Relaxed structures: amorphous SiO2/HfO2 with an oxide layer of 75% Ti and 25% Po

Each slab has the added oxide between SiO2 below and HfO2 above. Learned potentials melted, quenched and relaxed it. DFT then relaxed only its middle, for up to 12 steps.

A slab (Hf24O112Po2Si24Ti6), relaxed in r2SCAN:
168
Lattice="10.5 0 0 0 10.5 0 0 0 29" pbc="T T F"
O 7.008 1.477 5.293
O 7.602 4.289 5.326
O 7.91 9.407 5.379
O 3.692 1.853 5.494
O 3.615 4.779 5.594
O 8.846 6.849 5.552
O 2.352 7.379 5.669
O 5.194 10.15 5.697
O 0.074 8.82 5.902
Si 6.789 10.482 5.938
O 2.514 9.981 5.995
Si 7.038 2.917 6.063
Si 9.007 8.393 6.104
Si 3.836 0.393 6.247
Si 3.943 3.288 6.248
Si 7.943 5.652 6.199
Si 2.973 6.073 6.416
Si 1.629 8.667 6.39
O 6.534 6.389 6.511
O 5.534 3.272 6.604
O 8.116 2.613 7.229
O 1.665 5.462 7.168
O 4.109 6.675 7.422
O 2.869 3.189 7.478
O 8.678 5.124 7.563
O 6.96 10.434 7.558
O 8.649 8.45 7.703
O 0.127 3.354 7.781
Si 5.672 6.67 7.842
O 3.984 0.674 7.853
Si 1.584 4.051 7.946
O 1.655 8.47 8.016
Si 9.042 3.619 8.077
O 6.181 8.06 8.538
Si 7.398 9.168 8.479
O 5.913 5.393 8.81
Si 3.775 0.503 9.419
O 1.704 4.414 9.538
O 8.874 3.271 9.647
Si 1.999 8.633 9.555
O 2.32 10.242 9.774
O 7.789 9.71 9.924
O 4.934 9.983 9.921
O 3.326 7.897 10.147
O 0.739 8.269 10.496
O 3.586 1.597 10.61
Si 4.517 8.752 10.888
Si 9.38 2.629 11.022
Si 1.252 4.242 11.056
O 0.514 2.764 11.24
O 5.796 7.854 11.227
O 9.032 1.089 11.256
Si 8.227 10.188 11.365
O 0.016 5.274 11.472
O 7.825 5.961 11.47
O 5.108 5.362 11.697
Si 6.302 6.441 11.834
Ti 2.698 0.587 11.936
O 2.56 4.325 12.003
Si 0.286 8.803 11.954
O 9.201 9.06 11.985
O 8.69 3.54 12.186
Si 9.035 5.133 12.171
O 3.806 9.51 12.208
O 1.062 10.183 12.317
O 7.014 10.382 12.416
Si 3.877 5.001 12.681
O 0.611 7.732 13.139
O 2.447 1.61 13.345
O 3.265 6.383 13.295
O 6.45 6.828 13.426
O 4.573 4.008 13.775
O 9.199 5.589 13.752
Si 6.961 0.427 13.947
O 6.082 1.776 13.897
Po 2.803 8.048 14.316
Po 0.492 1.549 14.385
O 8.468 0.627 14.588
Si 5.703 3.197 14.613
Ti 10.113 6.962 14.627
O 8.838 8.257 14.809
O 9.798 3.201 14.915
Ti 6.23 7.806 14.898
O 7.064 3.966 15.036
O 6.444 9.742 14.96
O 4.458 7.665 15.338
O 3.345 10.489 15.385
O 1.393 7.025 15.495
O 1.664 2.47 15.746
Ti 8.786 4.41 15.681
Ti 8.869 9.742 15.83
O 0.199 10.261 15.765
O 4.931 2.751 15.986
Ti 3.372 1.466 16.14
O 9.787 6.027 16.205
O 6.816 6.817 16.191
O 7.843 9.243 17.318
O 9.452 3.914 17.419
O 2.172 8.43 17.566
O 10.125 8.383 17.623
O 4.582 1.101 17.703
O 2.086 1.175 17.656
O 7.129 1.384 17.679
O 7.097 4.673 17.677
O 1.613 4.784 17.7
Hf 0.913 6.733 17.654
O 10.012 1.214 17.803
O 4.551 4.797 17.759
Hf 0.756 2.932 17.903
Hf 5.895 6.369 17.923
O 5.107 8.332 17.876
Hf 5.922 3.042 17.986
Hf 0.836 10.025 18.011
Hf 6.09 10.126 18.087
Hf 8.599 4.738 19.136
O 7.476 6.706 19.135
Hf 8.714 8.352 19.124
Hf 8.577 1.344 19.224
Hf 3.179 4.827 19.212
Hf 3.475 8.308 19.184
Hf 3.337 1.23 19.321
O 2.228 6.635 19.285
O 2.202 2.986 19.384
O 10.006 6.447 19.371
O 7.446 3.051 19.516
O 2.229 10.003 19.54
O 4.743 2.949 19.632
O 7.447 10.044 19.576
O 10.03 3.077 19.657
O 4.699 6.516 19.679
O 10.034 9.982 19.652
O 4.77 10.086 19.704
O 3.615 1.286 21.318
O 8.864 1.269 21.318
O 3.615 4.78 21.312
O 8.865 4.77 21.312
O 3.615 8.288 21.315
O 8.865 8.273 21.316
O 0.894 1.279 21.514
O 6.144 1.277 21.511
O 0.894 4.777 21.514
O 6.144 4.777 21.508
O 0.892 8.282 21.515
O 6.144 8.28 21.51
Hf 5.029 3.028 21.797
Hf 10.28 3.026 21.799
Hf 5.032 6.529 21.793
Hf 10.282 6.526 21.799
Hf 5.027 10.029 21.8
Hf 10.278 10.029 21.802
Hf 2.365 1.282 22.905
Hf 7.613 1.272 22.902
Hf 2.369 4.779 22.9
Hf 7.617 4.772 22.898
Hf 2.367 8.283 22.902
Hf 7.615 8.273 22.901
O 1.219 3.031 23.33
O 3.662 3.035 23.273
O 6.468 3.025 23.325
O 8.909 3.021 23.27
O 1.224 6.531 23.325
O 3.665 6.532 23.266
O 6.471 6.526 23.322
O 8.914 6.516 23.271
O 1.217 10.034 23.331
O 3.66 10.033 23.275
O 6.467 10.025 23.328
O 8.909 10.018 23.276

A slab (Hf24O112Po2Si24Ti6), relaxed in r2SCAN:
168
Lattice="10.5 0 0 0 10.5 0 0 0 29" pbc="T T F"
O 0.666 5.363 5.141
O 9.705 2.914 5.222
O 2.442 7.147 5.51
O 10.183 0.298 5.649
O 4.953 0.424 5.581
O 7.594 1.298 5.66
O 0.193 8.203 5.747
O 2.316 9.972 5.747
Si 9.18 1.547 5.999
Si 10.303 4.247 5.956
O 4.221 5.457 5.989
Si 0.956 6.766 5.964
O 5.508 2.968 6.116
O 4.506 8.368 6.209
Si 0.749 9.684 6.213
Si 6.073 1.426 6.263
O 6.653 5.391 6.254
Si 3.874 9.891 6.284
O 9.153 5.271 6.415
Si 3.725 6.947 6.446
Si 5.353 4.503 6.633
O 0.578 3.699 7.277
Si 7.882 5.614 7.259
O 9.308 1.839 7.598
O 0.909 6.389 7.563
O 6.154 0.969 7.829
O 0.769 9.697 7.846
O 3.804 10.355 7.848
O 7.91 7.113 7.91
O 3.369 6.848 8.042
O 5.13 4.514 8.254
Si 10.492 2.656 8.373
O 7.689 4.542 8.48
O 5.988 8.84 8.601
Si 2.011 6.292 8.749
Si 4.909 0.551 8.798
O 1.204 1.643 8.751
Si 7.101 7.907 9.084
Si 0.971 0.056 9.209
Si 6.308 4.953 9.253
O 4.574 2.093 9.425
O 2.16 4.815 9.483
O 9.835 3.327 9.656
O 6.525 6.435 9.941
O 1.566 7.25 10.008
O 8.281 8.466 10.056
O 2.242 10.176 10.129
O 10.176 10.312 10.166
O 4.899 10.332 10.254
O 5.926 4.202 10.64
Si 4.95 2.839 10.787
Si 8.919 9.636 10.944
Si 3.576 9.835 10.977
Si 2.251 4.45 11.073
O 7.829 0.307 11.211
Si 9.697 3.689 11.208
O 8.852 5.075 11.345
O 3.643 8.245 11.284
O 3.486 3.374 11.387
Si 2.279 7.374 11.478
O 0.822 3.817 11.654
O 5.958 2.059 11.778
Ti 7.201 5.641 11.877
O 2.665 5.814 11.857
O 8.754 2.605 11.977
Si 7.489 1.553 12.16
O 3.531 0.168 12.393
O 9.256 8.964 12.412
O 7.237 7.313 12.473
O 1.493 8.054 12.696
O 0.756 0.373 12.894
Po 2.301 1.512 13.256
O 6.736 4.78 13.363
Si 8.495 7.888 13.362
O 7.316 1.155 13.711
O 9.367 6.53 13.652
Ti 1.372 9.386 14.081
O 1.23 5.581 14.223
O 4.374 5.691 14.561
Si 10.221 5.765 14.811
O 7.932 8.419 14.776
O 2.466 0.418 14.904
Ti 2.736 6.351 14.882
O 4.911 2.892 15.119
Ti 6.462 1.788 15.198
O 9.747 4.293 15.235
Hf 6.004 4.756 15.199
O 0.158 9.14 15.229
O 2.428 8.1 15.286
O 7.42 3.206 15.701
O 10.067 6.736 16.13
Po 3.13 3.315 16.55
O 2.475 5.654 16.545
O 6.94 6.042 16.474
O 6.347 0.687 16.56
Hf 8.206 7.779 16.605
O 9.651 1.36 16.745
Hf 9.379 3.261 16.898
Hf 1.107 8.137 16.965
O 4.597 4.522 17.372
O 0.892 3.588 17.592
O 6.949 8.834 17.743
O 9.616 8.852 17.676
O 1.409 10.048 17.651
O 3.419 1.961 17.931
O 3.042 7.924 17.955
O 7.829 3.884 18.114
Ti 6.217 0.125 18.29
Hf 10.065 0.377 18.403
O 0.896 6.694 18.422
O 4.442 10.061 18.363
Hf 6.614 5.516 18.541
Hf 3.097 5.971 18.519
Ti 2.683 0.364 18.68
O 8.057 6.793 18.905
O 8.128 0.201 19.036
O 4.993 6.604 19.092
O 9.528 2.371 19.206
O 6.078 1.668 19.264
O 1.254 1.33 19.409
Hf 0.859 3.359 19.634
Hf 8.05 8.692 19.613
Hf 4.251 8.46 19.69
Hf 7.595 2.73 19.79
O 2.5 4.489 19.87
O 6.508 4.408 20.218
O 9.94 9.12 20.218
O 6.169 9.329 20.191
O 2.805 9.817 20.239
O 10.147 4.921 20.27
Hf 0.675 6.941 20.307
O 2.643 7.052 20.309
O 1.016 3.127 21.883
O 4.519 3.125 21.878
O 8.018 3.129 21.877
O 1.025 8.378 21.865
O 4.519 8.376 21.875
O 8.018 8.378 21.868
O 1.023 0.407 22.061
O 4.524 0.403 22.074
O 8.02 0.406 22.069
O 1.024 5.652 22.067
O 4.522 5.652 22.068
O 8.022 5.656 22.066
Hf 9.772 9.793 22.347
Hf 2.773 4.537 22.361
Hf 6.272 4.538 22.357
Hf 9.771 4.54 22.362
Hf 2.771 9.789 22.353
Hf 6.272 9.79 22.359
Hf 1.021 1.872 23.463
Hf 4.523 1.875 23.463
Hf 8.022 1.877 23.461
Hf 1.025 7.129 23.451
Hf 4.523 7.123 23.458
Hf 8.023 7.128 23.454
O 2.771 3.169 23.837
O 6.27 3.17 23.832
O 9.765 3.173 23.839
O 2.766 8.421 23.828
O 6.275 8.418 23.831
O 9.773 8.424 23.818
O 2.768 0.727 23.882
O 6.274 0.727 23.89
O 9.774 0.729 23.879
O 2.774 5.979 23.883
O 6.273 5.977 23.882
O 9.774 5.983 23.881

A slab (Hf24O112Po2Si24Ti6), relaxed in r2SCAN:
168
Lattice="10.5 0 0 0 10.5 0 0 0 29" pbc="T T F"
O 9.567 7.525 5.029
O 6.724 8.22 5.007
O 1.742 6.793 5.485
O 4.538 7.1 5.528
Si 8.147 7.855 5.797
Si 5.357 8.448 5.946
Si 0.199 6.823 6.007
O 7.968 3.675 6.177
O 10.166 5.298 6.257
Si 3.17 6.574 6.257
O 4.016 9.436 6.288
O 6.979 1.038 6.47
O 5.403 3.307 6.457
O 3.407 5.007 6.508
O 7.877 6.436 6.641
O 8.493 9.266 6.579
Si 6.842 2.643 6.805
Si 8.683 5.002 6.863
O 6.141 8.973 7.303
Si 7.304 10.127 7.29
Si 4.506 4.257 7.424
O 0.11 7.643 7.409
O 3.148 7.397 7.661
Si 3.329 9.028 7.736
O 1.824 9.548 7.986
O 5.345 5.358 8.337
O 6.963 2.756 8.415
O 3.683 3.305 8.435
O 8.854 4.557 8.436
Si 0.592 8.653 8.573
O 7.638 0.006 8.817
O 9.391 1.949 9.063
O 4.172 9.455 9.052
O 10.077 9.801 9.056
Si 8.334 3.219 9.207
Si 9.03 0.417 9.489
Si 5.345 5.715 9.918
O 0.868 7.794 9.931
Si 3.534 3.546 10.036
O 4.41 7.021 10.2
O 2.251 4.469 10.325
Si 4.804 8.597 10.297
O 6.833 6.053 10.406
O 6.419 8.62 10.512
O 4.81 4.362 10.629
O 8.024 3.509 10.764
O 10.492 5.454 10.816
O 8.877 7.606 10.754
O 3.425 2.147 10.864
O 8.663 0.407 11.038
Si 10.383 7.063 11.007
Si 7.325 7.412 11.159
Si 1.089 4.421 11.471
O 0.964 2.742 11.644
O 4.191 9.282 11.619
Si 2.296 1.9 12.029
O 2.135 0.289 12.174
Si 8.088 3.701 12.384
O 0.242 7.475 12.541
Si 8.388 0.595 12.578
O 7.116 7.26 12.751
Si 3.18 9.696 12.782
O 7.865 2.13 12.93
O 9.535 4.152 12.87
O 1.494 4.989 12.914
O 6.932 4.517 13.114
O 7.002 10.368 13.1
O 9.778 0.189 13.23
Po 5.572 1.333 13.337
O 2.987 2.424 13.431
O 2.468 8.444 13.456
O 4.717 6.106 13.906
Si 1.054 7.817 13.894
O 4.154 10.385 13.935
Ti 6.518 6.136 14.1
Ti 0.079 4.894 14.215
Si 10.408 0.003 14.714
O 0.217 8.888 14.823
O 1.269 0.839 14.868
O 1.155 6.582 14.942
Ti 2.115 2.484 15.099
O 9.248 5.839 15.062
O 0.569 3.464 15.203
O 5.789 1.379 15.265
O 6.464 7.266 15.603
O 9.245 0.482 15.683
O 2.932 4.253 15.919
O 5.767 4.727 15.873
Po 4.147 5.903 15.889
Hf 4.301 0.024 16.352
O 3.03 9.051 16.429
Hf 7.569 0.908 16.525
O 3.183 1.837 16.506
Hf 10.118 6.985 16.524
O 7.482 2.816 16.69
O 6.207 9.839 16.773
O 8.932 8.459 17.008
Ti 6.646 7.877 17.393
Hf 6.484 4.125 17.79
O 1.186 7.587 17.781
O 7.131 6.069 17.872
Hf 2.696 3.57 17.961
O 9.585 5.767 17.979
O 0.84 2.561 18.128
O 5.019 7.571 18.106
O 4.406 4.856 18.214
Ti 2.429 9.027 18.206
O 4.036 10.441 18.284
O 8.29 0.638 18.363
O 0.928 10.13 18.436
O 1.344 4.933 18.463
Ti 10.128 3.952 18.859
Hf 9.351 9.307 18.879
O 8.169 3.85 19.03
O 5.953 2.497 19.054
O 7.576 8.232 19.14
O 3.042 2.47 19.545
Hf 8.241 6.33 19.648
O 2.874 7.844 19.607
Hf 4.506 6.383 19.749
Hf 1.176 6.569 19.718
Hf 1.089 1.244 19.789
Hf 4.574 1.114 19.862
Hf 7.902 1.847 19.919
O 9.957 7.73 19.913
O 9.93 2.596 20.127
O 10.019 5.238 20.337
O 6.335 5.591 20.284
O 2.757 0.12 20.395
O 9.823 0.13 20.357
O 6.416 0.374 20.376
O 2.874 5.426 20.368
O 1.108 1.348 21.967
O 4.619 1.349 21.964
O 8.113 1.355 21.965
O 1.116 6.597 21.959
O 4.611 6.6 21.962
O 8.111 6.602 21.959
O 1.113 4.068 22.155
O 4.612 4.07 22.152
O 8.112 4.075 22.16
O 1.111 9.32 22.157
O 4.612 9.322 22.161
O 8.111 9.325 22.156
Hf 2.862 5.186 22.443
Hf 6.361 5.189 22.442
Hf 9.864 5.187 22.442
Hf 2.861 10.434 22.447
Hf 6.362 10.44 22.449
Hf 9.861 10.44 22.448
Hf 4.613 2.603 23.547
Hf 1.111 7.848 23.545
Hf 4.611 7.849 23.548
Hf 8.111 7.852 23.544
Hf 1.111 2.601 23.55
Hf 8.112 2.602 23.551
O 2.864 1.306 23.917
O 6.366 1.308 23.925
O 9.859 1.307 23.925
O 2.862 6.553 23.918
O 6.361 6.557 23.916
O 9.864 6.556 23.914
O 2.863 3.748 23.973
O 9.863 3.75 23.974
O 6.36 3.751 23.971
O 2.858 8.996 23.976
O 6.362 8.998 23.974
O 9.86 8.997 23.973

A slab (Hf24O112Po2Si24Ti6), relaxed in r2SCAN:
168
Lattice="10.5 0 0 0 10.5 0 0 0 29" pbc="T T F"
O 8.241 4.316 5.16
O 5.349 4.508 5.293
O 0.232 5.026 5.28
O 10.277 2.437 5.682
O 2.716 5.594 5.694
O 0.695 7.567 5.75
Si 9.689 3.949 5.866
O 0.072 10.287 5.928
Si 6.854 4.629 5.975
O 8.18 1.117 6.122
Si 1.188 6.043 6.097
O 2.595 9.152 6.109
Si 3.985 4.705 6.219
O 5.634 1.477 6.342
Si 0.996 9.025 6.417
Si 9.772 1.103 6.48
O 3.477 3.138 6.457
O 6.851 6.189 6.485
O 5.046 8.304 6.921
Si 7.044 1.832 7.037
O 6.988 3.467 7.126
Si 4.295 1.884 7.154
Si 3.743 9.258 7.258
Si 5.669 6.847 7.424
O 3.729 0.395 7.472
O 9.613 4.097 7.493
O 4.532 5.652 7.469
O 0.929 5.877 7.708
O 0.747 9.041 8.027
O 9.845 1.242 8.132
O 7.288 1.22 8.533
O 4.702 2.615 8.539
Si 10.188 5.199 8.531
O 3.22 8.6 8.651
O 8.946 6.193 8.816
O 6.398 7.083 8.849
Si 8.733 1.35 9.313
Si 1.752 8.729 9.321
Si 7.594 6.43 9.703
O 0.289 4.463 9.778
O 2.407 2.854 9.949
Si 3.981 2.462 9.981
O 8.759 2.741 10.173
O 1.552 7.35 10.152
O 6.928 5.062 10.349
O 9.102 0.153 10.356
O 1.838 9.967 10.389
O 4.06 0.952 10.531
Si 1.329 3.744 10.753
O 7.882 7.462 10.892
O 4.669 3.57 11.002
Si 3.133 10.349 11.324
Si 5.668 4.9 11.355
O 2.107 4.955 11.495
O 4.694 6.175 11.466
Si 1.476 6.492 11.541
O 4.013 9.026 11.637
O 0.399 2.833 11.722
Si 9.25 2.958 11.737
O 10.391 6.334 11.743
Si 9.149 0.151 11.989
O 8.561 1.641 12.436
O 8.907 4.366 12.45
Si 7.655 7.953 12.409
O 8.053 9.532 12.451
Ti 4.351 7.578 12.688
O 2.741 0.504 12.763
O 2.24 7.179 12.788
O 10.485 10.491 12.841
O 5.977 4.394 12.859
Si 9.593 5.745 13.05
O 6.151 7.912 12.961
Ti 4.391 3.544 13.236
O 5.058 1.744 13.28
O 8.596 7.036 13.362
Si 3.731 1.024 13.963
O 0.196 5.712 14.227
O 3.703 4.797 14.287
O 3.112 2.445 14.494
O 3.919 7.653 14.529
Po 6.906 0.07 14.65
Ti 10.294 0.747 14.631
O 9.651 2.418 14.84
O 8.135 5.204 15.03
Hf 1.817 6.955 14.957
O 4.207 10.393 14.975
O 8.817 10.227 15.109
O 0.137 7.756 15.734
O 1.045 0.641 15.836
O 7 1.796 15.755
O 6.321 8.966 15.792
Ti 2.989 3.83 15.904
Ti 9.154 6.531 15.883
Hf 8.547 3.53 16.053
Ti 4.248 8.762 16.096
O 2.198 5.557 16.297
O 2.469 8.43 16.424
O 1.454 3.202 16.547
O 9.751 5.108 16.821
O 4.12 3.416 17.269
O 8.14 7.272 17.262
O 4.868 7.417 17.391
O 4.758 9.984 17.605
O 9.711 2.908 17.737
O 7.25 3.476 17.676
Hf 0.784 1.543 17.797
O 10.11 10.238 17.758
O 7.397 10.382 17.847
Po 6.252 1.662 17.881
Hf 6.582 8.537 17.908
Hf 0.953 4.772 18.011
Hf 1.004 8.737 17.964
O 0.379 6.834 18.216
O 2.093 0.141 18.431
O 1.822 2.978 18.948
O 2.659 5.38 18.939
Hf 4.043 6.805 19.231
O 2.651 8.315 19.2
Hf 3.678 3.545 19.304
Hf 9.085 6.816 19.289
Hf 3.74 10.101 19.333
Hf 8.635 3.494 19.394
Hf 8.91 10.366 19.363
O 7.567 1.678 19.548
O 7.853 5.302 19.454
O 7.853 8.473 19.491
O 4.634 1.599 19.622
O 10.319 4.878 19.739
O 5.202 8.553 19.747
O 10.244 1.446 19.765
O 5.01 5.067 19.788
O 10.352 8.722 19.791
O 3.889 3.325 21.428
O 9.139 3.318 21.428
O 3.888 6.82 21.427
O 9.138 6.822 21.427
O 3.887 10.318 21.426
O 9.137 10.321 21.429
O 1.169 3.319 21.624
O 6.417 3.32 21.625
O 1.167 6.815 21.624
O 6.417 6.821 21.623
O 1.165 10.318 21.624
O 6.418 10.321 21.624
Hf 0.053 1.57 21.91
Hf 5.305 1.569 21.908
Hf 0.053 5.067 21.911
Hf 5.303 5.071 21.911
Hf 0.052 8.567 21.91
Hf 5.303 8.571 21.91
Hf 2.641 3.319 23.014
Hf 7.891 3.319 23.015
Hf 2.64 6.817 23.014
Hf 7.889 6.82 23.013
Hf 2.639 10.318 23.011
Hf 7.891 10.32 23.015
O 1.496 1.569 23.437
O 3.937 1.571 23.379
O 6.745 1.569 23.439
O 9.188 1.573 23.386
O 1.494 5.067 23.44
O 3.937 5.072 23.386
O 6.744 5.071 23.438
O 9.185 5.07 23.383
O 1.496 8.568 23.434
O 3.938 8.569 23.384
O 6.746 8.572 23.437
O 9.188 8.57 23.386

A slab (Hf24O112Po2Si24Ti6), relaxed in r2SCAN:
168
Lattice="10.5 0 0 0 10.5 0 0 0 29" pbc="T T F"
O 6.974 1.133 5.105
O 1.548 0.157 5.33
O 4.211 0.313 5.286
O 9.504 0.503 5.295
O 8.792 3.213 5.295
Si 8.408 1.641 5.694
O 10.424 8.464 5.823
O 9.564 5.928 5.943
Si 5.689 0.572 5.956
Si 2.854 0.858 6.002
Si 0.152 10.073 5.989
O 3.076 2.492 6.077
Si 8.686 4.574 6.24
O 7.142 5.053 6.222
O 6.045 9.573 6.45
Si 9.586 7.378 6.72
O 4.683 4.481 6.839
O 8.088 7.968 6.82
O 5.433 1.809 6.993
Si 4.251 2.934 7.138
O 8.391 1.663 7.329
Si 5.97 5.375 7.286
O 5.741 6.997 7.365
Si 6.633 8.383 7.363
O 2.651 0.529 7.612
O 0.215 10.229 7.624
O 0.504 2.255 7.667
O 9.149 4.119 7.734
Si 9.465 2.589 8.131
Si 1.196 0.878 8.246
O 10.138 7.206 8.254
O 3.826 2.789 8.678
O 6.43 4.784 8.722
O 6.766 9.087 8.805
O 8.596 5.661 9.639
O 9.292 2.233 9.666
Si 9.6 6.898 9.733
O 1.305 0.827 9.826
Si 7.063 5.52 10
Si 4.002 3.277 10.246
O 6.394 6.958 10.238
O 8.761 8.184 10.233
Si 7.149 8.408 10.238
O 3.897 4.887 10.61
O 0.126 6.351 10.84
O 5.382 2.69 10.866
O 3.561 10.273 10.924
Si 2.398 0.882 11.007
O 2.845 2.47 11.1
Si 9.313 1.831 11.22
O 6.958 4.675 11.361
O 9.655 0.32 11.605
O 7.792 2.11 11.686
O 3.862 7.594 11.738
O 6.807 9.075 11.67
Si 6.602 3.158 11.817
O 10.431 2.834 11.852
Si 3.698 5.995 11.853
O 1.123 8.397 11.881
Si 0.83 6.833 12.208
O 2.125 5.831 12.27
O 1.697 0.361 12.368
Ti 3.074 9.19 12.407
Ti 10.489 9.784 12.869
O 4.571 5.479 13.114
Si 7.424 8.431 13.083
O 9.024 8.709 13.061
O 7.104 6.846 13.245
Po 1.172 3.506 13.265
O 6.327 3.408 13.387
O 0.107 6.409 13.611
Ti 6.234 5.292 13.79
O 3.857 10.076 13.779
O 1.762 8.921 14.041
O 2.21 2.079 14.304
O 6.709 9.227 14.305
O 0.179 0.388 14.399
Po 6.201 0.671 14.44
O 8.117 1.214 14.369
O 10.21 3.435 14.564
Ti 2.118 10.461 14.806
Si 10.228 6.628 15.219
O 8.877 5.791 15.528
O 9.973 8.236 15.457
Hf 9.564 1.806 15.555
O 6.186 5.118 15.558
O 3.536 4.061 15.676
O 3.542 0.93 16.04
Ti 2.657 2.55 16.156
O 0.915 6.158 16.226
O 6.27 0.722 16.407
O 1.374 9.875 16.567
O 0.942 2.113 16.689
Si 10.381 9.204 16.684
O 9.412 0.051 16.907
O 8.332 2.804 16.867
Ti 4.549 4.947 16.903
O 4.544 6.751 16.901
Hf 7.907 4.925 17.005
O 4.846 9.228 17.572
Hf 4.627 0.646 17.76
O 5.822 3.981 17.817
O 7.066 6.499 17.877
Si 4.244 7.83 18.038
O 10.285 8.148 17.966
O 3.097 2.427 18.079
O 2.914 5.079 18.127
O 9.719 5.095 18.152
Hf 1.105 6.145 18.233
O 2.6 7.826 18.272
Hf 8.144 1.128 18.377
Hf 1.315 1.219 18.601
O 6.179 1.426 18.761
O 9.939 2.08 18.785
O 3.085 0.059 19.029
O 8.306 9.985 19.367
O 4.75 7.597 19.613
O 7.709 4.661 19.728
Hf 6.471 6.329 19.675
O 0.684 10.057 19.707
Hf 6.156 3.207 19.807
Hf 2.984 3.804 19.819
Hf 9.68 3.808 19.778
O 1.058 4.748 19.825
Hf 9.572 8.635 19.821
Hf 2.337 8.972 19.918
O 4.886 4.891 20.061
O 1.453 2.274 20.257
O 8.021 2.264 20.257
O 0.94 7.459 20.25
O 4.404 2.353 20.378
O 8.102 7.335 20.354
O 2.792 3.467 21.947
O 2.796 8.714 21.942
O 6.304 8.714 21.944
O 9.799 8.715 21.943
O 6.304 3.465 21.95
O 9.8 3.467 21.95
O 2.795 0.938 22.142
O 6.3 0.937 22.139
O 9.797 0.939 22.145
O 2.798 6.187 22.143
O 6.296 6.185 22.139
O 9.796 6.186 22.143
Hf 1.046 2.054 22.434
Hf 4.547 2.051 22.426
Hf 8.049 2.055 22.432
Hf 1.046 7.301 22.425
Hf 4.548 7.301 22.427
Hf 8.047 7.303 22.425
Hf 2.796 4.715 23.534
Hf 6.297 4.718 23.533
Hf 9.796 4.716 23.536
Hf 2.796 9.962 23.529
Hf 6.299 9.966 23.529
Hf 9.797 9.963 23.53
O 1.049 3.419 23.91
O 4.544 3.42 23.898
O 8.052 3.421 23.909
O 1.049 8.666 23.899
O 4.548 8.669 23.898
O 8.05 8.669 23.9
O 1.046 0.609 23.96
O 4.548 0.611 23.952
O 8.046 0.613 23.959
O 1.046 5.863 23.957
O 4.548 5.863 23.96
O 8.043 5.864 23.957
